Relaxed surfaces of Au8In2Al (Immm)

Miller indices refer to the conventional cell with roughly a = 4.6 Å, b = 6.7 Å, c = 13.7 Å. A slab's termination, or an adsorbate's site, needn't be the most stable one. Unless it was free, the lattice is the bulk crystal's, which may come from another functional.

A (011) slab (2 Al, 16 Au and 4 In atoms), relaxed in r2SCAN with the first 10 atoms held:
22
Lattice="4.5012 0 0 2.2506 7.5305 0 0 0 25.189" pbc="T T F"
Au 2.251 2.417 10.371
Au 2.251 5.292 10.7
Au 4.501 0.71 10.998
In 4.501 3.631 11.532
Au 4.501 6.716 11.989
Au 2.251 3.834 13.2
In 2.251 6.919 13.657
Au 4.501 2.31 14.191
Au 4.501 5.258 14.489
Au 2.251 0.603 14.818
Au 2.251 1.009 7.364
In 2.251 3.91 7.655
Au 2.251 6.979 8.148
Au 4.501 2.371 8.342
Au 4.501 5.208 8.551
Al 4.501 7.496 9.611
Al 2.251 3.054 15.578
Au 2.251 5.342 16.638
Au 4.501 0.649 16.847
Au 4.501 3.571 17.041
In 4.501 6.641 17.534
Au 2.251 2.011 17.825

A (011) slab with Au8In2 beyond the crystal's formula (1 Al, 16 Au and 4 In atoms), relaxed in r2SCAN:
21
Lattice="4.5012 0 0 2.2506 7.5305 0 0 0 24.8177" pbc="T T F"
Au 2.251 2.422 7.728
Au 2.251 5.525 7.723
Au 4.501 7.019 7.824
Au 4.501 0.961 7.893
In 4.501 3.962 8.088
Au 2.251 4.002 10.13
In 2.251 6.977 10.342
Au 4.501 2.413 10.975
Au 4.501 5.378 11.261
Au 2.251 0.638 11.48
Al 2.251 3.02 12.409
Au 2.251 5.402 13.338
Au 4.501 0.661 13.557
Au 4.501 3.627 13.842
In 4.501 6.593 14.475
Au 2.251 2.037 14.687
In 4.501 2.078 16.73
Au 4.501 5.079 16.925
Au 2.251 6.552 16.994
Au 2.251 0.514 17.095
Au 2.251 3.618 17.089

A (011) slab with Au14In4 beyond the crystal's formula (2 Al, 30 Au and 8 In atoms), relaxed in r2SCAN:
40
Lattice="4.5012 0 0 0 15.061 0 0 0 24.8177" pbc="T T F"
Au 0 12.673 7.556
Au 2.251 14.173 7.668
Au 0 0.599 7.832
Au 2.251 7.959 7.92
Au 2.251 2.079 8.046
Au 0 9.444 7.983
In 2.251 11.094 8.071
In 0 3.731 8.189
Au 0 6.466 8.449
Au 2.251 4.057 10.046
Au 0 11.443 10.083
In 0 14.406 10.322
In 2.251 6.884 10.471
Au 0 2.437 11.01
Au 2.251 9.914 11.011
Au 2.251 12.886 11.212
Au 2.251 0.653 11.356
Au 0 5.348 11.433
Au 0 8.16 11.532
Al 2.251 3.02 12.409
Al 0 10.55 12.409
Au 0 12.941 13.286
Au 0 0.692 13.385
Au 2.251 5.386 13.461
Au 2.251 8.214 13.605
Au 0 3.603 13.808
Au 2.251 11.186 13.807
In 2.251 14.217 14.346
In 0 6.695 14.495
Au 0 9.658 14.734
Au 2.251 1.983 14.772
Au 0 14.634 16.369
In 0 2.309 16.628
In 2.251 10.007 16.746
Au 2.251 3.961 16.772
Au 0 11.657 16.835
Au 2.251 13.141 16.898
Au 0 5.441 16.986
Au 2.251 6.928 17.149
Au 0 8.428 17.262

A (011) slab with Au6In4 beyond the crystal's formula (1 Al, 14 Au and 6 In atoms), relaxed in r2SCAN:
21
Lattice="4.5012 0 0 2.2506 7.5305 0 0 0 24.8177" pbc="T T F"
In 4.501 1.013 7.304
Au 2.251 2.552 7.677
Au 2.251 5.714 7.795
In 4.501 4.186 8.204
Au 4.501 7.257 8.303
Au 2.251 4.018 10.127
In 2.251 6.829 10.547
Au 4.501 2.469 10.918
Au 2.251 0.754 11.1
Au 4.501 5.362 11.538
Al 2.251 3.02 12.409
Au 4.501 0.677 13.28
Au 2.251 5.285 13.718
Au 4.501 3.571 13.899
In 4.501 6.742 14.271
Au 2.251 2.021 14.691
Au 2.251 6.313 16.514
In 4.501 1.854 16.614
Au 2.251 0.326 17.023
Au 2.251 3.488 17.14
In 4.501 5.027 17.513

A (011) slab with In2 beyond the crystal's formula (2 Al, 16 Au and 6 In atoms), relaxed in r2SCAN:
24
Lattice="4.5012 0 0 2.2506 7.5305 0 0 0 28.5249" pbc="T T F"
In 4.501 3.786 7.288
Au 2.251 4.244 8.769
In 2.251 6.949 9.453
Au 4.501 2.467 9.904
Au 4.501 5.4 10.337
Au 2.251 0.727 10.379
Al 2.251 3.192 11.123
Au 2.251 5.441 12.285
Au 4.501 0.798 12.415
Au 4.501 3.762 12.772
In 4.501 6.773 13.216
Au 2.251 2.219 13.522
Au 2.251 6.84 15.003
In 4.501 2.287 15.309
Au 4.501 5.297 15.753
Au 2.251 0.731 16.11
Au 2.251 3.618 16.239
Al 2.251 5.867 17.402
Au 4.501 0.802 18.146
Au 4.501 3.659 18.187
Au 4.501 6.592 18.62
In 2.251 2.111 19.072
Au 2.251 4.816 19.756
In 4.501 5.273 21.236

A (011) slab with Au10In10 beyond the crystal's formula (2 Al, 26 Au and 14 In atoms), relaxed in r2SCAN:
42
Lattice="4.5012 0 0 0 15.061 0 0 0 24.8177" pbc="T T F"
In 2.251 5.229 6.409
In 0 13.665 6.514
Au 0 6.703 7.496
Au 2.251 2.608 7.625
In 2.251 8.358 7.763
Au 0 9.895 7.769
Au 0 1.092 8.017
Au 2.251 14.452 8.109
In 2.251 11.65 8.258
In 0 4.068 8.437
Au 0 11.569 10.04
Au 2.251 4.147 10.126
In 0 14.436 10.247
In 2.251 6.926 10.42
Au 0 2.465 10.978
Au 2.251 9.966 10.979
Au 2.251 12.916 11.324
Au 2.251 0.669 11.353
Au 0 5.411 11.518
Au 0 8.184 11.509
Al 2.251 3.02 12.409
Al 0 10.55 12.409
Au 0 0.629 13.3
Au 0 12.916 13.308
Au 2.251 5.371 13.465
Au 2.251 8.185 13.493
Au 0 3.574 13.84
Au 2.251 11.135 13.838
In 2.251 14.175 14.398
In 0 6.665 14.57
Au 2.251 1.893 14.691
Au 0 9.532 14.778
In 0 1.971 16.381
In 2.251 9.451 16.56
Au 2.251 6.649 16.709
Au 0 4.948 16.8
Au 0 11.205 17.049
In 2.251 12.742 17.054
Au 2.251 3.431 17.193
Au 0 14.398 17.322
In 0 7.435 18.304
In 2.251 0.81 18.409

A (011) slab (2 Al, 16 Au and 4 In atoms), relaxed in RPBE with the first 15 atoms held:
22
Lattice="4.4573 0 0 2.2286 7.5657 0 0 0 25.9714" pbc="T T F"
Au 2.231 0.911 6.067
In 2.231 3.992 6.179
Au 2.233 6.908 6.923
Au 4.459 2.362 7.037
Au 4.459 5.123 7.69
Al 4.455 7.563 8.469
Au 2.229 2.552 9.1
Au 2.229 5.34 9.743
Au 4.457 0.792 9.821
In 4.457 3.577 10.765
Au 4.457 6.856 10.989
Au 2.229 4.511 12.482
In 4.457 0.224 12.707
Au 4.457 3.009 13.65
Au 4.457 6.026 13.728
Au 2.229 1.236 14.329
Al 2.23 3.787 14.997
Au 2.226 6.221 15.782
Au 4.455 1.418 16.423
Au 4.455 4.435 16.535
In 4.455 7.355 17.281
Au 2.225 2.874 17.395

A (011) slab with O added as an adsorbate (4 Al, 32 Au, 8 In and 1 O atoms), relaxed in RPBE with the first 30 atoms held:
45
Lattice="2.2286 7.5657 0 -8.9146 0 0 0 0 25.9714" pbc="T T F"
Au -6.683 0.911 6.067
Au -2.226 0.911 6.067
In -6.684 3.992 6.179
In -2.227 3.992 6.179
Au -6.682 6.908 6.923
Au -2.225 6.908 6.923
Au -4.455 2.362 7.037
Au 0.002 2.362 7.037
Au -4.455 5.123 7.69
Au 0.002 5.123 7.69
Al -4.46 7.563 8.469
Al -0.003 7.563 8.469
Au -6.686 2.552 9.1
Au -2.229 2.552 9.1
Au -6.686 5.34 9.743
Au -2.229 5.34 9.743
Au -4.457 0.792 9.821
Au 0 0.792 9.821
In -4.457 3.577 10.765
In 0 3.577 10.765
Au -4.457 6.856 10.989
Au 0 6.856 10.989
Au -6.686 4.511 12.482
Au -2.229 4.511 12.482
In -4.457 0.224 12.707
In 0 0.224 12.707
Au -4.457 3.009 13.65
Au 0 3.009 13.65
Au -4.457 6.026 13.728
Au 0 6.026 13.728
Au -6.693 1.278 14.14
Au -2.233 1.225 14.295
Al -6.706 3.829 14.98
Al -2.219 3.755 15.037
Au -2.235 6.247 15.813
Au -6.714 6.216 15.959
Au -0.031 1.443 16.219
Au -4.47 1.468 16.198
Au -4.45 4.461 16.423
Au -0.044 4.448 16.534
In -4.461 7.473 17.164
Au -6.7 2.849 17.33
In -0.038 7.223 17.419
Au -2.243 2.858 17.453
O -2.371 1.195 18.75

A (011) slab (4 Al, 32 Au and 8 In atoms), relaxed in RPBE with the first 30 atoms held:
44
Lattice="2.2286 7.5657 0 -8.9146 0 0 0 0 25.9714" pbc="T T F"
Au -6.683 0.911 6.067
Au -2.226 0.911 6.067
In -6.684 3.992 6.179
In -2.227 3.992 6.179
Au -6.682 6.908 6.923
Au -2.225 6.908 6.923
Au -4.455 2.362 7.037
Au 0.002 2.362 7.037
Au -4.455 5.123 7.69
Au 0.002 5.123 7.69
Al -4.46 7.563 8.469
Al -0.003 7.563 8.469
Au -6.686 2.552 9.1
Au -2.229 2.552 9.1
Au -6.686 5.34 9.743
Au -2.229 5.34 9.743
Au -4.457 0.792 9.821
Au 0 0.792 9.821
In -4.457 3.577 10.765
In 0 3.577 10.765
Au -4.457 6.856 10.989
Au 0 6.856 10.989
Au -6.686 4.511 12.482
Au -2.229 4.511 12.482
In -4.457 0.224 12.707
In 0 0.224 12.707
Au -4.457 3.009 13.65
Au 0 3.009 13.65
Au -4.457 6.026 13.728
Au 0 6.026 13.728
Au -6.656 1.225 14.234
Au -2.264 1.308 14.254
Al -6.67 3.708 14.986
Al -2.257 3.957 14.989
Au -6.668 6.181 15.78
Au -0.013 1.451 16.331
Au -4.523 4.331 16.424
Au 0.059 4.385 16.376
In 0.001 7.445 16.909
Au -2.239 5.837 17.027
In -4.464 7.457 16.962
Au -2.236 2.882 17.348
Au -6.694 2.824 17.438
Au -4.438 1.286 17.748

A (011) slab with CO added as an adsorbate (4 Al, 32 Au, 1 C, 8 In and 1 O atoms), relaxed in RPBE with the first 30 atoms held:
46
Lattice="2.2286 7.5657 0 -8.9146 0 0 0 0 25.9714" pbc="T T F"
Au -6.683 0.911 6.067
Au -2.226 0.911 6.067
In -6.684 3.992 6.179
In -2.227 3.992 6.179
Au -6.682 6.908 6.923
Au -2.225 6.908 6.923
Au -4.455 2.362 7.037
Au 0.002 2.362 7.037
Au -4.455 5.123 7.69
Au 0.002 5.123 7.69
Al -4.46 7.563 8.469
Al -0.003 7.563 8.469
Au -6.686 2.552 9.1
Au -2.229 2.552 9.1
Au -6.686 5.34 9.743
Au -2.229 5.34 9.743
Au -4.457 0.792 9.821
Au 0 0.792 9.821
In -4.457 3.577 10.765
In 0 3.577 10.765
Au -4.457 6.856 10.989
Au 0 6.856 10.989
Au -6.686 4.511 12.482
Au -2.229 4.511 12.482
In -4.457 0.224 12.707
In 0 0.224 12.707
Au -4.457 3.009 13.65
Au 0 3.009 13.65
Au -4.457 6.026 13.728
Au 0 6.026 13.728
Au -2.233 1.28 14.228
Au -6.686 1.24 14.258
Al -2.234 3.837 14.969
Al -6.688 3.698 15.112
Au -6.707 6.249 15.709
Au -2.219 6.302 15.782
Au -4.629 1.537 16.436
Au 0.137 1.523 16.409
Au -0.034 4.504 16.446
Au -4.438 4.483 16.453
In 0.004 7.533 17.09
In -4.485 7.334 17.219
Au -2.231 2.848 17.331
Au -6.707 3.191 17.693
C -6.72 3.231 19.707
O -6.728 3.342 20.852

A (011) slab (4 Al, 32 Au and 8 In atoms), relaxed in RPBE with the first 30 atoms held:
44
Lattice="2.2286 7.5657 0 -8.9146 0 0 0 0 25.9714" pbc="T T F"
Au -6.683 0.911 6.067
Au -2.226 0.911 6.067
In -6.684 3.992 6.179
In -2.227 3.992 6.179
Au -6.682 6.908 6.923
Au -2.225 6.908 6.923
Au -4.455 2.362 7.037
Au 0.002 2.362 7.037
Au -4.455 5.123 7.69
Au 0.002 5.123 7.69
Al -4.46 7.563 8.469
Al -0.003 7.563 8.469
Au -6.686 2.552 9.1
Au -2.229 2.552 9.1
Au -6.686 5.34 9.743
Au -2.229 5.34 9.743
Au -4.457 0.792 9.821
Au 0 0.792 9.821
In -4.457 3.577 10.765
In 0 3.577 10.765
Au -4.457 6.856 10.989
Au 0 6.856 10.989
Au -6.686 4.511 12.482
Au -2.229 4.511 12.482
In -4.457 0.224 12.707
In 0 0.224 12.707
Au -4.457 3.009 13.65
Au 0 3.009 13.65
Au -4.457 6.026 13.728
Au 0 6.026 13.728
Au -6.692 1.247 14.287
Au -2.233 1.256 14.264
Al -6.688 3.79 14.981
Al -2.236 3.793 14.985
Au -6.694 6.223 15.797
Au -2.245 6.232 15.779
Au -4.483 1.455 16.406
Au -0.011 1.452 16.41
Au -4.466 4.468 16.515
Au -0.015 4.465 16.507
In -4.472 7.409 17.23
In -0.019 7.419 17.182
Au -6.701 2.901 17.379
Au -2.244 2.887 17.38

A (011) slab (2 Al, 16 Au and 4 In atoms), relaxed in RPBE with the first 11 atoms held:
22
Lattice="4.4573 0 0 2.2286 7.5657 0 0 0 25.9714" pbc="T T F"
Au 2.231 0.911 6.068
In 2.231 3.992 6.179
Au 2.233 6.908 6.923
Au 4.459 2.362 7.037
Au 4.459 5.123 7.69
Al 4.455 7.563 8.47
Au 2.229 2.552 9.1
Au 2.229 5.34 9.743
Au 4.457 0.792 9.821
In 4.457 3.577 10.765
Au 4.457 6.856 10.989
Au 2.618 5.214 12.574
In 0.393 0.751 12.845
Au 4.875 3.681 13.671
Au 4.902 6.654 13.946
Au 2.641 1.888 14.337
Al 2.637 4.424 15.06
Au 2.649 6.813 16.021
Au 4.869 2.05 16.406
Au 4.864 5.031 16.638
In 2.645 0.463 17.383
Au 2.635 3.462 17.452
